Relaxed structures from a DFT study of P substituting for Mo at the (114)[1-10] symmetric tilt grain boundary in C11b MoSi2

They can include metastable forms and reference structures, such as a clean host or a free molecule. Learned potentials proposed many of the starting structures, and made any amorphous part.

A slab (Mo47PSi96, net moment 0.3 μB), relaxed in r2SCAN with the first 24 atoms held:
144
Lattice="6.792 -5.9819 0 6.792 5.9819 0 0 0 35.92" pbc="T T F"
Si 2.052 0.13 16.226
Si 6.58 0.13 16.226
Si 11.108 0.13 16.226
Si 6.548 -2.53 16.537
Si 4.284 3.452 16.537
Si 8.812 3.452 16.537
Mo 6.553 -5.111 17.121
Mo 4.289 0.871 17.121
Mo 8.817 0.871 17.121
Si 4.532 -1.551 17.494
Si 9.06 -1.551 17.494
Si 6.796 4.431 17.494
Si 7.612 -3.339 18.455
Si 5.348 2.643 18.455
Si 9.876 2.643 18.455
Mo 2.321 -0.945 18.718
Mo 6.849 -0.945 18.718
Mo 11.377 -0.945 18.718
Si 2.659 1.523 19.21
Si 7.187 1.523 19.21
Si 11.715 1.523 19.21
Si 4.719 -1.729 19.872
Si 9.247 -1.729 19.872
Si 6.983 4.253 19.872
P 8.827 -0.075 5.885
Si 8.623 -2.437 6.299
Si 4.108 -2.717 6.48
Si 6.795 3.278 6.496
Mo 2.055 1.004 6.847
Mo 6.672 0.887 6.864
Mo 11.008 0.871 6.856
Si 2.054 -1.481 7.177
Si 11.113 -1.657 7.29
Si 6.537 -1.631 7.282
Si 4.307 1.775 7.619
Si 6.589 -4.255 7.671
Si 8.843 1.802 7.709
Mo 4.325 -0.814 8.242
Mo 8.846 -0.787 8.293
Mo 6.575 5.174 8.255
Si 8.857 -3.332 8.719
Si 4.332 -3.39 8.803
Si 6.551 2.589 8.812
Si 6.594 0.048 9.229
Si 11.098 0.046 9.228
Si 2.052 0.085 9.197
Mo 6.573 -2.515 9.726
Mo 4.318 3.469 9.733
Mo 8.844 3.497 9.713
Si 6.585 -5.057 10.203
Si 4.312 0.929 10.197
Si 8.845 0.928 10.23
Si 8.841 -1.674 10.738
Si 4.315 -1.636 10.676
Si 6.583 4.346 10.682
Mo 2.051 1.776 11.215
Mo 6.581 1.768 11.228
Mo 11.108 1.768 11.226
Si 2.053 -0.779 11.696
Si 6.575 -0.785 11.707
Si 11.111 -0.785 11.709
Si 6.58 -3.363 12.184
Si 4.316 2.619 12.185
Si 8.845 2.631 12.175
Mo 4.315 0.062 12.675
Mo 8.843 0.063 12.684
Mo 13.371 0.062 12.678
Si 4.315 -2.507 13.207
Si 8.842 -2.511 13.216
Si 6.578 3.475 13.21
Si 2.051 0.907 13.671
Si 6.578 0.904 13.681
Si 11.106 0.905 13.68
Mo 2.054 -1.633 14.177
Mo 6.582 -1.635 14.181
Mo 11.11 -1.636 14.182
Si 6.581 -4.228 14.678
Si 4.317 1.753 14.678
Si 8.845 1.757 14.678
Si 4.311 -0.773 15.112
Si 8.838 -0.774 15.116
Si 6.577 5.209 15.112
Mo 4.327 -3.341 15.627
Mo 8.855 -3.343 15.628
Mo 6.591 2.64 15.627
Mo 7.044 -5.198 20.285
Mo 4.783 0.783 20.285
Mo 9.308 0.784 20.29
Si 6.972 -2.632 20.784
Si 9.235 3.349 20.78
Si 4.706 3.35 20.781
Si 2.489 -0.046 21.231
Si 7.018 -0.049 21.235
Si 11.542 -0.047 21.235
Mo 4.736 -3.475 21.74
Mo 9.267 -3.472 21.735
Mo 7.003 2.507 21.735
Si 4.745 -0.901 22.273
Si 9.272 -0.905 22.279
Si 7.009 5.08 22.27
Si 7.005 -4.33 22.711
Si 9.266 1.647 22.716
Si 4.737 1.651 22.711
Mo 2.486 -1.773 23.213
Mo 7.017 -1.766 23.218
Mo 11.535 -1.765 23.215
Si 2.481 0.788 23.727
Si 6.998 0.789 23.735
Si 11.541 0.79 23.739
Si 4.751 -2.622 24.197
Si 9.273 -2.618 24.217
Si 7.008 3.359 24.191
Mo 0.223 -0.057 24.681
Mo 4.742 -0.059 24.685
Mo 9.272 -0.06 24.74
Si 7.017 -3.469 25.225
Si 4.743 2.509 25.221
Si 9.27 2.527 25.222
Si 2.49 -0.896 25.707
Si 7.007 -0.899 25.722
Si 11.532 -0.912 25.699
Mo 2.487 1.646 26.175
Mo 11.547 1.643 26.193
Mo 6.988 1.66 26.164
Si 4.733 -1.769 26.682
Si 7.016 4.219 26.655
Si 9.279 -1.798 26.756
Si 7.039 -5.216 27.125
Si 4.77 0.77 27.14
Si 9.286 0.852 27.09
Mo 7.002 -2.648 27.636
Mo 4.757 3.343 27.649
Mo 9.262 3.35 27.613
Si 6.961 -0.118 28.222
Si 11.626 -0.088 28.191
Si 2.483 -0.07 28.263
Si 9.215 -3.452 28.599
Si 7.021 2.596 28.618
Si 4.667 -3.427 28.671
Mo 4.725 -0.9 29.031
Mo 7.036 5.099 29.014
Si 6.841 -4.462 29.438
Si 8.866 1.082 29.398
Si 4.452 1.494 29.457
